Relaxed point defects in YNbO4 (C2/c)

Each is one defect in a periodic cell, named by the atoms that it adds and removes. Nearby atoms may have rearranged, and its site needn't be the most stable one. Unless it was free, the lattice is the bulk crystal's, which may come from another functional.

Cl in place of one O atom (ClNb10O39Y10, charge -1), loosely relaxed in r2SCAN:
60
Lattice="7.2411 5.4922 3.7761 7.2411 -5.4922 3.7761 3.2286 5.4922 -7.6013" pbc="T T T"
O 4.027 5.104 -6.539
O 5.708 3.155 -5.105
O 6.129 5.808 -4.965
Y 7.818 4.02 -4.792
Nb 4.255 4.292 -4.786
O 2.821 3.158 -4.443
O 7.547 2.3 -3.254
O 11.108 7.768 -3.213
Y 9.63 1.27 -2.998
O 11.555 5.089 -3.041
Nb 6.1 1.19 -2.881
Nb 9.613 6.676 -2.878
O 7.71 5.288 -2.771
O 8.203 7.878 -2.584
O 11.682 2.293 -2.534
O 4.679 2.368 -2.523
Cl 9.211 3.148 -1.201
O 6.353 0.436 -1.117
O 9.853 5.905 -1.143
Y 7.955 -1.397 -1.002
Y 4.287 4.086 -0.989
Y 11.602 4.156 -0.969
Nb 15.078 4.288 -1.037
O 9.603 0.315 -0.857
O 13.126 5.854 -0.857
O 2.568 0.328 -0.764
Nb 7.441 4.813 -0.838
O 13.583 3.157 -0.712
O 6.378 3.341 -0.476
O 4.151 2.327 0.612
O 11.232 2.335 0.586
O 11.655 -0.336 0.714
O 15.155 5.132 0.733
O 4.669 -0.353 0.78
Y 13.325 1.468 0.817
Nb 2.697 1.205 0.943
Nb 9.798 1.162 0.895
Y 6.257 1.403 0.946
Y 9.821 6.917 0.927
O 8.261 5.268 0.96
O 7.906 -0.373 1.057
O 11.486 5.193 1.08
O 8.333 2.248 1.342
O 13.11 3.258 2.382
O 9.507 -2.366 2.487
O 6.012 3.073 2.528
O 9.962 0.315 2.638
Nb 8.068 -1.184 2.82
O 13.003 0.53 2.84
Y 8.12 4.022 2.819
Nb 11.652 4.318 2.829
O 6.268 0.261 2.979
O 6.692 -2.444 3.082
O 10.214 3.158 3.119
O 14.993 2.343 4.201
Nb 13.655 1.127 4.695
Y 10.039 1.43 4.693
O 11.531 -0.415 4.851
O 12.06 2.299 5.037
O 13.579 0.186 6.467

Cl in place of one O atom (ClNb10O39Y10, charge -3), loosely relaxed in r2SCAN:
60
Lattice="7.2411 5.4922 3.7761 7.2411 -5.4922 3.7761 3.2286 5.4922 -7.6013" pbc="T T T"
O 4.025 5.114 -6.56
O 5.706 3.164 -5.123
O 6.112 5.8 -4.956
Y 7.845 4.003 -4.821
Nb 4.254 4.301 -4.802
O 2.836 3.155 -4.445
O 7.533 2.296 -3.27
O 11.112 7.761 -3.238
Y 9.622 1.289 -3.025
O 11.56 5.08 -3.046
Nb 6.094 1.18 -2.854
Nb 9.601 6.641 -2.888
O 7.756 5.302 -2.806
O 4.649 2.338 -2.538
O 11.683 2.283 -2.493
O 8.225 7.885 -2.535
Cl 9.218 3.142 -1.188
O 6.333 0.388 -1.105
O 9.891 5.906 -1.14
Y 7.968 -1.42 -0.971
Y 4.327 4.08 -0.973
Y 11.612 4.15 -0.968
Nb 15.086 4.325 -1.03
O 9.615 0.313 -0.882
O 2.567 0.333 -0.766
Nb 7.459 4.82 -0.829
O 13.117 5.874 -0.84
O 13.595 3.176 -0.652
O 6.327 3.254 -0.527
O 11.253 2.319 0.588
O 11.625 -0.356 0.697
O 4.125 2.328 0.653
O 4.646 -0.325 0.781
O 15.156 5.151 0.76
Nb 2.688 1.19 0.946
Nb 9.795 1.163 0.879
Y 6.256 1.447 0.909
Y 13.366 1.442 0.861
Y 9.789 6.927 0.925
O 7.941 -0.319 1.029
O 8.289 5.255 0.959
O 11.5 5.154 1.102
O 8.336 2.263 1.341
O 13.131 3.222 2.412
O 9.529 -2.361 2.526
O 6.004 3.078 2.515
O 9.937 0.321 2.625
Nb 8.082 -1.162 2.79
O 12.866 0.479 2.795
Y 8.086 4.024 2.807
O 6.293 0.265 2.927
Nb 11.666 4.284 2.855
O 10.185 3.167 3.097
O 6.687 -2.384 3.176
O 15.035 2.449 4.351
Nb 13.697 1.056 4.586
Y 10.064 1.446 4.678
O 11.463 -0.424 4.86
O 12.045 2.359 4.973
O 13.565 0.204 6.451

Cl in place of one O atom (ClNb10O39Y10, charge -2, atomic moments summing to 0.9 μB), loosely relaxed in r2SCAN:
60
Lattice="7.2411 5.4922 3.7761 7.2411 -5.4922 3.7761 3.2286 5.4922 -7.6013" pbc="T T T"
O 4.03 5.11 -6.549
O 5.716 3.162 -5.113
O 6.128 5.807 -4.967
Y 7.842 4.015 -4.815
Nb 4.258 4.294 -4.797
O 2.831 3.155 -4.447
O 7.547 2.301 -3.264
O 11.114 7.77 -3.217
Y 9.632 1.279 -3.014
O 11.567 5.093 -3.044
Nb 6.104 1.19 -2.872
Nb 9.611 6.663 -2.885
O 7.742 5.301 -2.804
O 8.217 7.884 -2.563
O 11.686 2.292 -2.514
O 4.668 2.354 -2.537
Cl 9.224 3.14 -1.19
O 6.347 0.412 -1.118
O 9.874 5.908 -1.145
Y 7.966 -1.406 -0.984
Y 4.326 4.088 -0.985
Y 11.613 4.158 -0.971
Nb 15.09 4.308 -1.035
O 9.612 0.314 -0.871
O 2.57 0.336 -0.766
Nb 7.471 4.814 -0.845
O 13.126 5.869 -0.849
O 13.596 3.172 -0.686
O 6.352 3.292 -0.504
O 4.144 2.332 0.636
O 11.25 2.327 0.589
O 11.645 -0.347 0.697
O 15.163 5.141 0.743
O 4.67 -0.333 0.774
Y 13.35 1.451 0.835
Nb 2.697 1.203 0.942
Nb 9.802 1.163 0.885
Y 6.265 1.437 0.915
Y 9.81 6.926 0.927
O 7.931 -0.341 1.045
O 8.274 5.263 0.958
O 11.494 5.174 1.088
O 8.344 2.259 1.347
O 13.128 3.241 2.394
O 9.526 -2.357 2.51
O 6.014 3.078 2.529
O 9.96 0.325 2.628
Nb 8.084 -1.167 2.806
O 12.932 0.499 2.808
Y 8.111 4.029 2.815
Nb 11.669 4.305 2.838
O 6.293 0.277 2.95
O 6.697 -2.396 3.141
O 10.206 3.17 3.109
O 15.023 2.407 4.291
Nb 13.689 1.082 4.635
Y 10.066 1.442 4.684
O 11.506 -0.42 4.858
O 12.061 2.327 5.003
O 13.581 0.198 6.461

Cl in place of one O atom (ClNb10O39Y10, charge +1), loosely relaxed in r2SCAN:
60
Lattice="7.2411 5.4922 3.7761 7.2411 -5.4922 3.7761 3.2286 5.4922 -7.6013" pbc="T T T"
O 4.009 5.103 -6.475
O 5.683 3.171 -5.075
O 6.158 5.853 -4.903
Y 7.719 4.12 -4.706
Nb 4.198 4.286 -4.729
O 2.738 3.139 -4.434
O 11.087 7.768 -3.212
O 7.525 2.373 -3.13
Cl 11.765 4.894 -3.141
O 4.494 5.131 -3.028
Nb 6.071 1.229 -2.876
Nb 9.584 6.696 -2.897
Y 9.611 1.397 -2.814
O 7.726 5.168 -2.672
O 11.675 2.245 -2.453
O 4.628 2.37 -2.549
O 8.147 7.836 -2.546
O 9.365 3.128 -1.197
O 9.876 5.819 -1.189
Y 7.93 -1.375 -1.077
O 6.266 0.379 -1.146
Y 4.375 4.117 -0.959
Nb 7.925 4.308 -0.951
Nb 14.987 4.315 -0.996
O 9.618 0.318 -0.791
O 2.474 0.378 -0.773
Y 11.439 3.997 -0.765
O 6.067 5.883 -0.777
O 13.117 5.85 -0.821
O 6.456 3.211 -0.599
O 13.55 3.178 -0.617
O 11.25 2.344 0.681
O 4.1 2.41 0.657
O 15.225 5.17 0.721
O 7.662 -3 0.799
O 4.611 -0.295 0.804
O 8.137 5.227 0.756
O 7.825 -0.282 0.949
Nb 9.758 1.231 0.935
Y 13.308 1.41 0.931
Y 6.196 1.465 0.946
Y 9.824 6.885 0.9
Nb 2.686 1.199 0.969
O 11.408 5.185 1.123
O 8.301 2.353 1.297
Nb 7.915 -1.573 2.318
O 9.597 -2.355 2.405
O 5.971 3.168 2.549
O 13.099 3.19 2.517
O 10.132 0.461 2.611
Y 8.087 4.09 2.847
Nb 11.662 4.348 2.861
O 6.204 0.298 2.991
O 6.524 -2.414 3.202
O 10.188 3.235 3.177
Y 10.032 1.563 4.718
Nb 13.435 1.152 4.753
O 11.659 -0.245 4.884
O 12.077 2.405 5.038
O 13.7 0.338 6.462

Cl in place of one O atom (ClNb10O39Y10, atomic moments summing to 0.9 μB), loosely relaxed in r2SCAN:
60
Lattice="7.2411 5.4922 3.7761 7.2411 -5.4922 3.7761 3.2286 5.4922 -7.6013" pbc="T T T"
O 4.026 5.124 -6.496
O 5.679 3.179 -5.086
O 6.126 5.855 -4.916
Y 7.722 4.12 -4.715
Nb 4.195 4.297 -4.749
O 2.744 3.139 -4.433
O 11.076 7.805 -3.203
O 7.51 2.355 -3.129
O 4.496 5.103 -3.035
Nb 6.088 1.186 -2.874
Nb 9.566 6.73 -2.901
Y 9.615 1.398 -2.82
O 7.713 5.162 -2.68
O 4.659 2.334 -2.559
O 11.698 2.27 -2.494
O 8.125 7.856 -2.514
O 9.366 3.134 -1.23
O 9.856 5.815 -1.194
O 6.267 0.355 -1.118
Y 7.926 -1.365 -1.02
Y 4.391 4.086 -0.963
Nb 7.928 4.311 -0.961
Nb 15.002 4.322 -0.984
O 9.644 0.314 -0.808
O 2.502 0.362 -0.791
Y 11.445 3.989 -0.821
O 6.082 5.839 -0.818
O 13.131 5.838 -0.837
O 6.477 3.187 -0.588
O 13.564 3.176 -0.627
O 11.237 2.319 0.618
O 4.14 2.385 0.668
O 4.6 -0.299 0.802
O 8.142 5.203 0.759
O 15.205 5.165 0.752
Nb 2.705 1.2 0.949
Y 13.295 1.408 0.922
Y 9.839 6.872 0.89
O 7.932 -0.252 1.003
Nb 9.752 1.189 0.962
Y 6.236 1.444 0.964
O 11.426 5.157 1.098
O 8.333 2.363 1.313
Nb 7.927 -1.712 2.309
O 9.685 -2.409 2.393
O 13.085 3.177 2.511
O 10.256 0.51 2.64
O 5.987 3.181 2.552
Y 8.089 4.106 2.841
Nb 11.66 4.345 2.855
O 6.053 0.415 2.995
O 10.188 3.238 3.18
O 6.49 -2.379 3.284
Cl 8.473 -0.522 4.393
O 14.889 2.438 4.547
Nb 13.419 1.108 4.723
Y 10.042 1.562 4.72
O 11.659 -0.276 4.882
O 12.074 2.402 5.064
O 13.688 0.337 6.488

Cl in place of one O atom (ClNb10O39Y10, charge +1), loosely relaxed in HSE06:
60
Lattice="7.2411 5.4922 3.7761 7.2411 -5.4922 3.7761 3.2286 5.4922 -7.6013" pbc="T T T"
O 4.034 5.092 -6.514
O 5.661 3.169 -5.083
O 6.118 5.836 -4.956
Y 7.744 4.085 -4.766
Nb 4.223 4.305 -4.744
O 2.808 3.137 -4.421
O 7.548 2.273 -3.265
O 11.065 7.778 -3.202
Y 9.67 1.24 -2.984
O 11.507 5.115 -3.038
Nb 6.095 1.2 -2.875
Nb 9.606 6.67 -2.886
O 7.654 5.212 -2.756
O 11.71 2.292 -2.553
O 8.179 7.815 -2.556
O 4.663 2.337 -2.509
Cl 9.273 3.03 -1.193
O 9.712 5.81 -1.152
O 6.358 0.406 -1.146
Y 7.949 -1.419 -0.981
Y 4.305 4.061 -0.958
Y 11.626 4.144 -0.969
Nb 15.064 4.303 -1.031
Nb 7.615 4.707 -0.904
O 2.516 0.333 -0.79
O 9.632 0.273 -0.803
O 13.144 5.835 -0.845
O 13.605 3.171 -0.699
O 6.464 3.311 -0.591
O 4.147 2.333 0.611
O 11.228 2.314 0.613
O 15.252 5.097 0.71
O 4.627 -0.33 0.758
O 11.698 -0.346 0.766
Y 13.304 1.479 0.841
O 8.131 5.226 0.836
Nb 9.808 1.134 0.94
Nb 2.705 1.19 0.928
Y 6.257 1.404 0.938
Y 9.807 6.921 0.931
O 7.892 -0.382 1.097
O 11.452 5.178 1.069
O 8.351 2.226 1.359
O 9.503 -2.342 2.496
O 6.014 3.148 2.496
O 13.08 3.222 2.464
O 10.001 0.311 2.672
Nb 8.051 -1.207 2.826
Y 8.128 4.016 2.832
Nb 11.63 4.332 2.814
O 6.208 0.294 3
O 13.293 0.474 2.982
O 6.638 -2.415 3.067
O 10.212 3.173 3.154
O 14.921 2.329 4.353
Y 9.92 1.419 4.712
Nb 13.449 1.301 4.799
O 11.639 -0.305 4.858
O 11.986 2.379 5.041
O 13.67 0.306 6.417

Cl in place of one O atom (ClNb10O39Y10, atomic moments summing to 0.9 μB), loosely relaxed in HSE06:
60
Lattice="7.2411 5.4922 3.7761 7.2411 -5.4922 3.7761 3.2286 5.4922 -7.6013" pbc="T T T"
O 4.03 5.094 -6.527
O 5.681 3.174 -5.095
O 6.119 5.828 -4.958
Y 7.78 4.077 -4.757
Nb 4.234 4.304 -4.761
O 2.813 3.156 -4.419
O 7.539 2.287 -3.249
O 11.078 7.772 -3.209
Y 9.654 1.25 -2.99
O 11.546 5.108 -3.04
Nb 6.093 1.193 -2.868
Nb 9.609 6.667 -2.873
O 7.706 5.261 -2.789
O 4.659 2.333 -2.516
O 11.705 2.285 -2.537
O 8.196 7.841 -2.55
Cl 9.276 3.065 -1.195
O 6.347 0.412 -1.13
O 9.812 5.861 -1.149
Y 7.952 -1.404 -0.984
Y 4.296 4.061 -0.966
Y 11.626 4.156 -0.967
Nb 15.069 4.308 -1.026
Nb 7.544 4.682 -0.912
O 2.536 0.33 -0.781
O 9.631 0.291 -0.823
O 13.143 5.851 -0.84
O 13.604 3.174 -0.688
O 6.4 3.286 -0.523
O 4.136 2.316 0.619
O 11.238 2.312 0.612
O 11.688 -0.351 0.746
O 15.21 5.116 0.729
O 4.647 -0.35 0.772
Y 13.324 1.469 0.836
Nb 9.809 1.144 0.922
Nb 2.694 1.184 0.935
Y 6.258 1.406 0.944
O 8.13 5.285 0.899
Y 9.785 6.905 0.924
O 7.91 -0.372 1.081
O 11.467 5.177 1.078
O 8.356 2.237 1.354
O 13.088 3.237 2.44
O 9.497 -2.347 2.493
O 6.008 3.13 2.51
O 9.994 0.318 2.655
Nb 8.06 -1.184 2.825
Y 8.126 4.034 2.807
Nb 11.641 4.334 2.822
O 13.163 0.485 2.937
O 6.256 0.291 2.989
O 6.664 -2.399 3.107
O 10.224 3.173 3.159
O 14.925 2.353 4.31
Nb 13.515 1.222 4.739
Y 9.954 1.421 4.708
O 11.583 -0.36 4.86
O 12.045 2.322 5.061
O 13.602 0.269 6.437

Cl in place of one O atom (ClNb10O39Y10, charge -1), relaxed in HSE06:
60
Lattice="7.2411 5.4922 3.7761 7.2411 -5.4922 3.7761 3.2286 5.4922 -7.6013" pbc="T T T"
O 4.025 5.1 -6.538
O 5.696 3.173 -5.11
O 6.126 5.814 -4.971
Y 7.817 4.017 -4.792
Nb 4.251 4.303 -4.787
O 2.829 3.173 -4.435
O 7.539 2.284 -3.258
O 11.095 7.754 -3.219
Y 9.632 1.263 -3
O 11.552 5.088 -3.043
Nb 6.101 1.178 -2.878
Nb 9.611 6.666 -2.877
O 7.704 5.291 -2.769
O 8.215 7.865 -2.576
O 4.686 2.349 -2.516
O 11.692 2.278 -2.532
Cl 9.22 3.15 -1.207
O 6.352 0.44 -1.119
O 9.849 5.908 -1.147
Y 7.954 -1.4 -1
Y 4.288 4.086 -0.988
Y 11.615 4.161 -0.971
Nb 15.081 4.3 -1.037
O 9.602 0.318 -0.853
O 13.128 5.859 -0.85
O 2.566 0.332 -0.763
Nb 7.447 4.812 -0.842
O 13.594 3.174 -0.701
O 6.38 3.361 -0.471
O 4.141 2.308 0.605
O 11.224 2.317 0.58
O 11.652 -0.342 0.709
O 15.157 5.128 0.731
O 4.671 -0.359 0.775
Y 13.328 1.468 0.815
Nb 9.8 1.15 0.894
Nb 2.695 1.194 0.939
Y 6.257 1.404 0.943
Y 9.815 6.915 0.925
O 8.238 5.277 0.958
O 7.909 -0.377 1.063
O 11.486 5.189 1.083
O 8.345 2.236 1.339
O 13.099 3.271 2.382
O 9.499 -2.349 2.479
O 6.001 3.089 2.516
O 9.966 0.317 2.632
Nb 8.068 -1.172 2.821
O 13.022 0.523 2.84
Y 8.116 4.022 2.815
Nb 11.65 4.329 2.828
O 6.272 0.265 2.983
O 6.699 -2.418 3.099
O 10.22 3.176 3.126
O 14.983 2.329 4.198
Nb 13.655 1.118 4.694
Y 10.043 1.432 4.695
O 11.534 -0.423 4.855
O 12.062 2.284 5.044
O 13.572 0.195 6.467

Cl in place of one O atom (ClNb10O39Y10, charge -2, atomic moments summing to 0.9 μB), loosely relaxed in HSE06:
60
Lattice="7.2411 5.4922 3.7761 7.2411 -5.4922 3.7761 3.2286 5.4922 -7.6013" pbc="T T T"
O 4.025 5.106 -6.55
O 5.704 3.18 -5.118
O 6.122 5.812 -4.971
Y 7.84 4.01 -4.815
Nb 4.254 4.305 -4.798
O 2.836 3.174 -4.44
O 7.54 2.286 -3.263
O 11.099 7.755 -3.225
Y 9.634 1.276 -3.016
O 11.564 5.086 -3.048
Nb 6.105 1.181 -2.869
Nb 9.61 6.654 -2.882
O 7.738 5.304 -2.8
O 8.232 7.872 -2.56
O 4.674 2.335 -2.531
O 11.697 2.276 -2.514
Cl 9.233 3.149 -1.198
O 6.346 0.413 -1.121
O 9.884 5.919 -1.149
Y 7.965 -1.409 -0.981
Y 4.33 4.09 -0.981
Y 11.626 4.159 -0.973
Nb 15.092 4.316 -1.034
O 9.609 0.32 -0.867
O 2.568 0.341 -0.766
Nb 7.472 4.812 -0.837
O 13.126 5.871 -0.841
O 13.607 3.187 -0.674
O 6.34 3.301 -0.495
O 4.132 2.314 0.633
O 11.24 2.308 0.583
O 11.639 -0.351 0.692
O 15.168 5.139 0.738
O 4.67 -0.341 0.769
Y 13.353 1.447 0.84
Nb 2.697 1.192 0.939
Nb 9.801 1.153 0.885
Y 6.265 1.443 0.909
Y 9.806 6.93 0.924
O 7.934 -0.346 1.049
O 8.258 5.273 0.957
O 11.495 5.168 1.092
O 8.356 2.254 1.337
O 13.118 3.254 2.394
O 9.518 -2.338 2.502
O 6.005 3.096 2.518
O 9.962 0.33 2.624
Nb 8.084 -1.159 2.808
O 12.946 0.492 2.808
Y 8.111 4.027 2.81
Nb 11.668 4.313 2.836
O 6.295 0.284 2.957
O 10.213 3.188 3.117
O 6.703 -2.377 3.15
O 15.017 2.396 4.284
Nb 13.698 1.071 4.626
Y 10.071 1.446 4.688
O 11.505 -0.427 4.867
O 12.063 2.309 5.012
O 13.58 0.204 6.458

Cl in place of one O atom (ClNb10O39Y10, charge -3), loosely relaxed in HSE06:
60
Lattice="7.2411 5.4922 3.7761 7.2411 -5.4922 3.7761 3.2286 5.4922 -7.6013" pbc="T T T"
O 4.019 5.108 -6.559
O 5.691 3.181 -5.123
O 6.104 5.804 -4.96
Y 7.838 3.999 -4.828
Nb 4.246 4.31 -4.803
O 2.838 3.171 -4.445
O 7.524 2.283 -3.269
O 11.09 7.741 -3.242
O 11.555 5.061 -3.058
Y 9.62 1.279 -3.027
Nb 6.093 1.173 -2.852
Nb 9.601 6.629 -2.885
O 7.758 5.314 -2.803
O 4.655 2.315 -2.536
O 11.692 2.266 -2.498
O 8.247 7.876 -2.544
Cl 9.224 3.164 -1.197
O 6.332 0.383 -1.112
O 9.917 5.922 -1.147
Y 7.968 -1.426 -0.959
Y 4.336 4.079 -0.969
Y 11.63 4.15 -0.969
Nb 15.096 4.331 -1.032
O 9.609 0.32 -0.875
O 2.566 0.343 -0.763
Nb 7.455 4.822 -0.814
O 13.111 5.881 -0.831
O 13.614 3.198 -0.646
O 6.316 3.241 -0.531
O 11.243 2.296 0.586
O 11.615 -0.366 0.69
O 4.117 2.314 0.661
O 15.161 5.146 0.749
O 4.647 -0.328 0.773
Nb 2.69 1.183 0.946
Nb 9.793 1.154 0.882
Y 13.374 1.434 0.869
Y 6.258 1.454 0.897
Y 9.779 6.94 0.923
O 7.943 -0.32 1.039
O 8.29 5.264 0.958
O 11.505 5.137 1.111
O 8.349 2.266 1.328
O 13.127 3.225 2.419
O 9.525 -2.339 2.532
O 5.998 3.096 2.506
O 9.936 0.335 2.621
Nb 8.076 -1.169 2.789
O 12.855 0.469 2.786
Y 8.089 4.028 2.805
O 6.294 0.276 2.937
Nb 11.671 4.288 2.855
O 10.191 3.189 3.102
O 6.686 -2.369 3.182
O 15.039 2.459 4.373
Nb 13.705 1.035 4.559
Y 10.066 1.455 4.682
O 11.455 -0.428 4.875
O 12.032 2.352 4.979
O 13.571 0.2 6.448
